Relaxed point defects in HgBiAs (P3m1)

Each is one defect in a periodic cell, named by the atoms that it adds and removes. Nearby atoms may have rearranged, and its site needn't be the most stable one. Unless it was free, the lattice is the bulk crystal's, which may come from another functional.

One interstitial C atom (As24Bi24CHg24), relaxed in r2SCAN+rVV10 with the lattice free:
73
Lattice="0 0.0001 11.3654 12.2701 7.0841 -0.0001 -12.2701 7.0841 0" pbc="T T T"
Bi 0.12 2.29 2.075
Bi 3.955 2.29 2.075
Bi -10.233 6.053 2.075
Bi -6.101 5.881 2.218
Bi 10.175 5.881 2.218
Bi 2.037 5.954 2.218
Bi -4.042 2.349 2.261
Bi -2.013 5.864 2.261
Bi 6.087 5.864 2.261
Bi -4.154 9.434 2.261
Bi 0.008 9.503 2.261
Bi 4.067 9.503 2.261
C 2.037 1.183 2.94
As -1.919 1.166 3.729
As 0.073 4.617 3.729
As 4.001 4.617 3.729
As -8.241 4.849 3.729
As -6.276 8.251 3.729
As 0.045 11.933 3.729
As -4.088 4.719 3.815
As 8.162 4.719 3.815
As -2.053 8.267 3.806
As 2.037 8.278 3.815
As 6.127 8.267 3.806
As 2.037 1.183 4.834
Hg -2.005 3.516 5.641
Hg 6.079 3.516 5.641
Hg -4.113 7.121 5.64
Hg -0.03 7.056 5.64
Hg 4.105 7.056 5.64
Hg 8.187 7.121 5.64
Hg -2.016 10.624 5.64
Hg 6.09 10.624 5.64
Hg 2.037 10.684 5.641
Hg 2.037 3.723 5.736
Hg -8.033 6.997 5.736
Hg 12.108 6.997 5.736
Bi -4.1 2.391 7.902
Bi -6.158 5.915 7.872
Bi -2.078 5.894 7.902
Bi 2.037 5.888 7.872
Bi 6.152 5.894 7.902
Bi 10.233 5.915 7.872
Bi 0.014 9.432 7.902
Bi 4.06 9.432 7.902
Bi -4.095 9.475 7.902
Bi -0.021 2.371 7.965
Bi 4.095 2.371 7.965
Bi 2.037 12.975 7.965
As -2.053 8.267 9.425
As 6.127 8.267 9.425
As 2.037 1.183 9.485
As -4.074 4.711 9.508
As 8.149 4.711 9.508
As -0.026 4.757 9.458
As 4.1 4.757 9.458
As -6.106 8.267 9.458
As 2.037 8.294 9.508
As 10.181 8.267 9.458
As -0.026 11.777 9.458
As 4.101 11.777 9.458
Hg -2.127 3.587 11.348
Hg 6.201 3.587 11.348
Hg 2.037 3.653 11.27
Hg -8.094 7.032 11.27
Hg 12.168 7.032 11.27
Hg 2.037 10.543 11.348
Hg -4.036 7.082 11.359
Hg -0.035 7.142 11.359
Hg 4.11 7.142 11.359
Hg 8.11 7.082 11.359
Hg -2.087 10.576 11.359
Hg 6.162 10.576 11.359
